Relaxed structures: P63/mmc CuS(0001) on Ccce AuSn4(001)

3 cells of CuS(0001) on 1 of AuSn4(001), with [01-10] along [100]; the film is strained by +4.8% and +0.4% in the plane and −1.1% along its normal. The learned potential PET-MAD placed the film on the substrate, for up to three pairs of terminations. DFT then relaxed up to 6 Å on each side of the interface, with the rest of the substrate held and the rest of the film rigid, and the same atoms of each slab alone.

The interface (4 Au, 18 Cu, 18 S and 16 Sn atoms), relaxed in r2SCAN+rVV10:
56
Lattice="6.5326 0 0 3.2663 5.9015 0 0 0 40.32" pbc="T T F"
Sn 5.284 1.385 6.511
Sn 4.532 4.513 6.52
Au 3.271 0.008 7.733
Sn 1.023 1.556 8.428
Sn 8.782 4.354 8.426
Sn 4.442 1.577 9.695
Sn 5.359 4.329 9.687
Au 0 0.001 10.711
Sn 2.198 1.545 11.779
Sn 7.601 4.356 11.779
Sn 5.464 1.545 12.875
Sn 4.335 4.356 12.875
Au 3.256 0.004 14.04
Sn 8.679 4.311 14.847
Sn 1.105 1.595 14.886
Sn 4.326 1.507 16.309
Sn 5.502 4.355 16.3
Au 3.275 5.876 16.883
Sn 1.92 1.464 18.148
Sn 7.879 4.349 18.085
S 4.165 3.01 20.421
Cu 3.11 4.946 20.45
S 0.834 1.028 20.598
Cu 3.091 1.094 20.556
Cu 6.361 3.021 20.61
S 7.389 5.002 20.578
Cu 4.268 2.812 22.708
Cu 1.025 0.843 22.872
Cu 7.55 4.764 22.891
S 5.322 0.858 23.475
S 2.08 2.81 23.483
S 5.316 4.765 23.477
S 5.316 0.872 25.586
S 2.05 2.84 25.586
S 5.316 4.807 25.586
Cu 3.107 0.873 26.243
Cu 6.373 2.841 26.243
Cu 3.107 4.808 26.243
Cu 0.905 0.877 28.556
S 3.126 0.877 28.555
Cu 4.171 2.844 28.556
S 6.392 2.844 28.555
S 3.126 4.811 28.555
Cu 7.437 4.811 28.556
Cu 3.104 0.866 30.855
Cu 6.37 2.833 30.855
Cu 3.104 4.8 30.855
S 5.325 0.868 31.504
S 2.058 2.835 31.504
S 5.325 4.803 31.504
S 5.372 0.853 33.687
S 2.106 2.82 33.687
S 5.372 4.787 33.687
Cu 1.063 0.853 33.827
Cu 4.329 2.82 33.827
Cu 7.595 4.787 33.827

The strained slab of P63/mmc CuS(0001) alone (18 Cu and 18 S atoms), relaxed in r2SCAN+rVV10:
36
Lattice="6.5326 0 0 3.2663 5.9015 0 0 0 26.88" pbc="T T F"
S 1.014 0.859 6.754
Cu 3.234 0.856 6.804
S 4.28 2.827 6.754
Cu 6.501 2.823 6.803
Cu 3.234 4.79 6.803
S 7.546 4.794 6.754
Cu 0.988 0.853 9.018
Cu 4.254 2.82 9.018
Cu 7.519 4.787 9.018
S 5.312 0.858 9.759
S 2.046 2.825 9.759
S 5.313 4.793 9.759
S 5.304 0.859 11.857
S 2.038 2.826 11.857
S 5.304 4.793 11.857
Cu 3.095 0.86 12.515
Cu 6.361 2.827 12.515
Cu 3.095 4.794 12.515
Cu 0.893 0.863 14.827
S 3.114 0.863 14.826
Cu 4.159 2.83 14.827
S 6.381 2.83 14.826
S 3.114 4.797 14.826
Cu 7.426 4.797 14.827
Cu 3.092 0.852 17.126
Cu 6.358 2.819 17.126
Cu 3.092 4.787 17.126
S 5.313 0.854 17.776
S 2.047 2.821 17.776
S 5.313 4.789 17.776
S 5.36 0.839 19.958
S 2.094 2.806 19.958
S 5.36 4.773 19.958
Cu 1.051 0.839 20.098
Cu 4.318 2.807 20.098
Cu 7.584 4.774 20.098

The interface (4 Au, 18 Cu, 18 S and 16 Sn atoms), relaxed in r2SCAN+rVV10:
56
Lattice="6.5326 0 0 3.2663 5.9015 0 0 0 40.32" pbc="T T F"
Sn 5.284 1.385 6.559
Sn 4.532 4.513 6.568
Au 3.271 0.008 7.781
Sn 1.023 1.556 8.476
Sn 8.782 4.354 8.475
Sn 4.442 1.577 9.743
Sn 5.359 4.329 9.735
Au 0 0.001 10.759
Sn 2.198 1.545 11.827
Sn 7.601 4.356 11.827
Sn 5.464 1.545 12.923
Sn 4.335 4.356 12.923
Au 3.274 0.01 14.001
Sn 1.118 1.571 15.006
Sn 8.675 4.319 15.031
Sn 4.33 1.564 16.242
Sn 5.519 4.362 16.212
Au 3.341 5.839 17.081
Sn 1.871 1.675 18.113
Sn 7.657 4.824 18.218
Cu 3.502 5.139 19.856
Cu 3.557 1.13 20.071
Cu 6.876 3.122 20.084
S 5.781 1.196 20.606
S 5.728 5.076 20.633
S 2.584 3.156 20.737
S 5.779 1.219 22.756
S 5.755 5.133 22.786
S 2.549 3.191 22.857
Cu 1.455 1.213 23.436
Cu 7.983 5.17 23.43
Cu 4.769 3.175 23.454
S 1.561 1.074 25.752
Cu 3.782 1.073 25.751
S 4.828 3.041 25.752
Cu 7.048 3.041 25.751
Cu 3.782 5.008 25.751
S 8.094 5.008 25.752
Cu 1.584 1.082 28.062
Cu 4.851 3.049 28.062
Cu 8.117 5.016 28.062
S 5.907 1.08 28.718
S 2.641 3.048 28.718
S 5.907 5.015 28.718
S 5.89 1.069 30.821
S 2.623 3.036 30.821
S 5.889 5.003 30.821
Cu 3.68 1.071 31.526
Cu 6.946 3.038 31.526
Cu 3.68 5.005 31.526
Cu 1.442 1.069 33.777
S 3.664 1.069 33.791
Cu 4.709 3.036 33.777
S 6.93 3.036 33.791
S 3.664 5.003 33.791
Cu 7.975 5.003 33.777

The strained slab of P63/mmc CuS(0001) alone (18 Cu and 18 S atoms), relaxed in r2SCAN+rVV10:
36
Lattice="6.5326 0 0 3.2663 5.9015 0 0 0 26.88" pbc="T T F"
Cu 3.546 1.145 6.758
Cu 6.812 3.112 6.758
Cu 3.546 5.079 6.758
S 5.775 1.143 6.915
S 2.509 3.11 6.916
S 5.775 5.077 6.916
S 5.769 1.187 9.085
S 2.502 3.154 9.085
S 5.769 5.122 9.085
Cu 1.45 1.195 9.773
Cu 4.716 3.162 9.773
Cu 7.982 5.129 9.773
S 1.542 0.995 12.054
Cu 3.762 0.994 12.052
S 4.808 2.962 12.054
Cu 7.029 2.961 12.052
Cu 3.762 4.929 12.052
S 8.074 4.929 12.054
Cu 1.564 1.003 14.364
Cu 4.831 2.97 14.364
Cu 8.097 4.937 14.364
S 5.887 1.001 15.019
S 2.621 2.969 15.019
S 5.887 4.936 15.019
S 5.87 0.99 17.123
S 2.603 2.957 17.123
S 5.87 4.924 17.123
Cu 3.66 0.992 17.828
Cu 6.926 2.959 17.828
Cu 3.66 4.926 17.828
Cu 1.422 0.989 20.079
S 3.644 0.99 20.092
Cu 4.689 2.957 20.079
S 6.91 2.957 20.092
S 3.644 4.924 20.092
Cu 7.955 4.924 20.079
